Relaxed structures: TaNb2MoCo2

In TaNb2MoCo2, every Nb atom was replaced by Ti, Hf or W. Each began in the structure of TaNb2MoCo2, and the atoms and the lattice relaxed within its symmetry.

TaNb2MoCo2 (Fmm2), relaxed in PBEsol (our DFT code):
{"group": "Fmm2", "cell": {"a": 4.876, "b": 8.521, "c": 8.486}, "sites": [["Co", "8b", 0.25, 0.25, 0.0923], ["Mo", "4a", 0, 0, 0.6822], ["Nb", "8c", 0, 0.1596, 0.3418], ["Ta", "4a", 0, 0, 0.0006]]}

TaNb2MoCo2 (Fmm2), relaxed in rVV10 (VASP):
{"group": "Fmm2", "cell": {"a": 4.967, "b": 8.684, "c": 8.659}, "sites": [["Co", "8b", 0.25, 0.25, 0.0924], ["Mo", "4a", 0, 0, 0.6819], ["Nb", "8c", 0, 0.1597, 0.3419], ["Ta", "4a", 0, 0, 0.0006]]}

TaNb2MoCo2 (Fmm2), relaxed in GAM (VASP):
{"group": "Fmm2", "cell": {"a": 4.905, "b": 8.627, "c": 8.588}, "sites": [["Co", "8b", 0.25, 0.25, 0.0925], ["Mo", "4a", 0, 0, 0.6809], ["Nb", "8c", 0, 0.1599, 0.342], ["Ta", "4a", 0, 0, 0.0011]]}

TaNb2MoCo2 (Fmm2), relaxed in r2SCAN+rVV10 (our DFT code):
{"group": "Fmm2", "cell": {"a": 4.908, "b": 8.537, "c": 8.504}, "sites": [["Co", "8b", 0.25, 0.25, 0.0923], ["Mo", "4a", 0, 0, 0.6819], ["Nb", "8c", 0, 0.16, 0.3419], ["Ta", "4a", 0, 0, 0.0007]]}

TaNb2MoCo2 (Fmm2), relaxed in HSE06 (our DFT code):
{"group": "Fmm2", "cell": {"a": 4.944, "b": 8.546, "c": 8.398}, "sites": [["Co", "8b", 0.25, 0.25, 0.0924], ["Mo", "4a", 0, 0, 0.6807], ["Nb", "8c", 0, 0.1606, 0.3425], ["Ta", "4a", 0, 0, 0.0004]]}

TaTi2MoCo2 (Fmm2), relaxed in PBEsol (our DFT code):
{"group": "Fmm2", "cell": {"a": 4.891, "b": 8.528, "c": 8.155}, "sites": [["Co", "8b", 0.25, 0.25, 0.092], ["Mo", "4a", 0, 0, 0.6804], ["Ta", "4a", 0, 0, 0.0019], ["Ti", "8c", 0, 0.1617, 0.3423]]}

TaTi2MoCo2 (Fmm2), relaxed in GAM (VASP):
{"group": "Fmm2", "cell": {"a": 4.914, "b": 8.585, "c": 8.333}, "sites": [["Co", "8b", 0.25, 0.25, 0.0926], ["Mo", "4a", 0, 0, 0.6792], ["Ta", "4a", 0, 0, 0.0017], ["Ti", "8c", 0, 0.1609, 0.3424]]}

TaTi2MoCo2 (Fmm2), relaxed in r2SCAN+rVV10 (our DFT code):
{"group": "Fmm2", "cell": {"a": 4.932, "b": 8.534, "c": 8.171}, "sites": [["Co", "8b", 0.25, 0.25, 0.0919], ["Mo", "4a", 0, 0, 0.6804], ["Ta", "4a", 0, 0, 0.0017], ["Ti", "8c", 0, 0.1626, 0.3426]]}

TaTi2MoCo2 (Fmm2), relaxed in HSE06 (our DFT code):
{"group": "Fmm2", "cell": {"a": 4.988, "b": 8.573, "c": 8.017}, "sites": [["Co", "8b", 0.25, 0.25, 0.0917], ["Mo", "4a", 0, 0, 0.6793], ["Ta", "4a", 0, 0, 0.0004], ["Ti", "8c", 0, 0.1637, 0.3439]]}

TaHf2MoCo2 (Fmm2), relaxed in PBEsol (our DFT code) (doubtful: two programs disagree under PBEsol):
{"group": "Fmm2", "cell": {"a": 5.008, "b": 8.655, "c": 8.582}, "sites": [["Co", "8b", 0.25, 0.25, 0.0914], ["Hf", "8c", 0, 0.164, 0.3414], ["Mo", "4a", 0, 0, 0.6823], ["Ta", "4a", 0, 0, 0.0031]]}

TaHf2MoCo2 (Fmm2), relaxed in GAM (VASP):
{"group": "Fmm2", "cell": {"a": 5.053, "b": 8.78, "c": 8.7}, "sites": [["Co", "8b", 0.25, 0.25, 0.0917], ["Hf", "8c", 0, 0.1634, 0.3418], ["Mo", "4a", 0, 0, 0.6805], ["Ta", "4a", 0, 0, 0.0035]]}

TaHf2MoCo2 (Fmm2), relaxed in r2SCAN+rVV10 (our DFT code):
{"group": "Fmm2", "cell": {"a": 5.051, "b": 8.646, "c": 8.603}, "sites": [["Co", "8b", 0.25, 0.25, 0.0912], ["Hf", "8c", 0, 0.165, 0.3415], ["Mo", "4a", 0, 0, 0.6826], ["Ta", "4a", 0, 0, 0.0028]]}

TaHf2MoCo2 (Fmm2), relaxed in HSE06 (our DFT code):
{"group": "Fmm2", "cell": {"a": 5.125, "b": 8.713, "c": 8.468}, "sites": [["Co", "8b", 0.25, 0.25, 0.0914], ["Hf", "8c", 0, 0.1652, 0.3427], ["Mo", "4a", 0, 0, 0.6808], ["Ta", "4a", 0, 0, 0.0019]]}

TaW2MoCo2 (Fmm2), relaxed in PBEsol (our DFT code):
{"group": "Fmm2", "cell": {"a": 4.762, "b": 8.428, "c": 8.406}, "sites": [["Co", "8b", 0.25, 0.25, 0.0922], ["Mo", "4a", 0, 0, 0.682], ["Ta", "4a", 0, 0, 0.0007], ["W", "8c", 0, 0.1596, 0.3419]]}

TaW2MoCo2 (Fmm2), relaxed in rVV10 (VASP):
{"group": "Fmm2", "cell": {"a": 4.842, "b": 8.558, "c": 8.55}, "sites": [["Co", "8b", 0.25, 0.25, 0.0923], ["Mo", "4a", 0, 0, 0.6817], ["Ta", "4a", 0, 0, 0.0005], ["W", "8c", 0, 0.1594, 0.342]]}

TaW2MoCo2 (Fmm2), relaxed in GAM (VASP):
{"group": "Fmm2", "cell": {"a": 4.787, "b": 8.486, "c": 8.481}, "sites": [["Co", "8b", 0.25, 0.25, 0.0923], ["Mo", "4a", 0, 0, 0.6814], ["Ta", "4a", 0, 0, 0.0009], ["W", "8c", 0, 0.1605, 0.342]]}

TaW2MoCo2 (Fmm2), relaxed in r2SCAN+rVV10 (our DFT code):
{"group": "Fmm2", "cell": {"a": 4.781, "b": 8.43, "c": 8.419}, "sites": [["Co", "8b", 0.25, 0.25, 0.0922], ["Mo", "4a", 0, 0, 0.6815], ["Ta", "4a", 0, 0, 0.0008], ["W", "8c", 0, 0.1599, 0.3421]]}

TaW2MoCo2 (Fmm2), relaxed in HSE06 (our DFT code):
{"group": "Fmm2", "cell": {"a": 4.809, "b": 8.392, "c": 8.396}, "sites": [["Co", "8b", 0.25, 0.25, 0.4072], ["Mo", "4a", 0, 0, 0.32], ["Ta", "4a", 0, 0, 0.9997], ["W", "8c", 0, 0.1603, 0.6574]]}

TaW2MoCo2 (Fmm2), held on the lattice of TaNb2MoCo2, relaxed in r2SCAN (our DFT code):
{"group": "Fmm2", "cell": {"a": 4.922, "b": 8.561, "c": 8.522}, "sites": [["Co", "8b", 0.25, 0.25, 0.0922], ["Mo", "4a", 0, 0, 0.6807], ["Ta", "4a", 0, 0, 0.0013], ["W", "8c", 0, 0.1602, 0.3423]]}

TaW2MoCo2 (Fmm2), held on the lattice of TaNb2MoCo2, relaxed in PBEsol (our DFT code):
{"group": "Fmm2", "cell": {"a": 4.876, "b": 8.521, "c": 8.486}, "sites": [["Co", "8b", 0.25, 0.25, 0.0921], ["Mo", "4a", 0, 0, 0.6814], ["Ta", "4a", 0, 0, 0.0012], ["W", "8c", 0, 0.1599, 0.3421]]}

TaW2MoCo2 (Fmm2), held on the lattice of TaNb2MoCo2, relaxed in GAM (VASP):
{"group": "Fmm2", "cell": {"a": 4.904, "b": 8.628, "c": 8.588}, "sites": [["Co", "8b", 0.25, 0.25, 0.0923], ["Mo", "4a", 0, 0, 0.6806], ["Ta", "4a", 0, 0, 0.0014], ["W", "8c", 0, 0.161, 0.3422]]}

TaW2MoCo2 (Fmm2), held on the lattice of TaNb2MoCo2, relaxed in r2SCAN+rVV10 (our DFT code):
{"group": "Fmm2", "cell": {"a": 4.908, "b": 8.536, "c": 8.505}, "sites": [["Co", "8b", 0.25, 0.25, 0.0922], ["Mo", "4a", 0, 0, 0.6808], ["Ta", "4a", 0, 0, 0.0013], ["W", "8c", 0, 0.1602, 0.3423]]}

TaW2MoCo2 (Fmm2), held on the lattice of TaNb2MoCo2, relaxed in HSE06 (our DFT code):
{"group": "Fmm2", "cell": {"a": 4.944, "b": 8.545, "c": 8.4}, "sites": [["Co", "8b", 0.25, 0.25, 0.0927], ["Mo", "4a", 0, 0, 0.6794], ["Ta", "4a", 0, 0, 0.0009], ["W", "8c", 0, 0.1605, 0.3427]]}
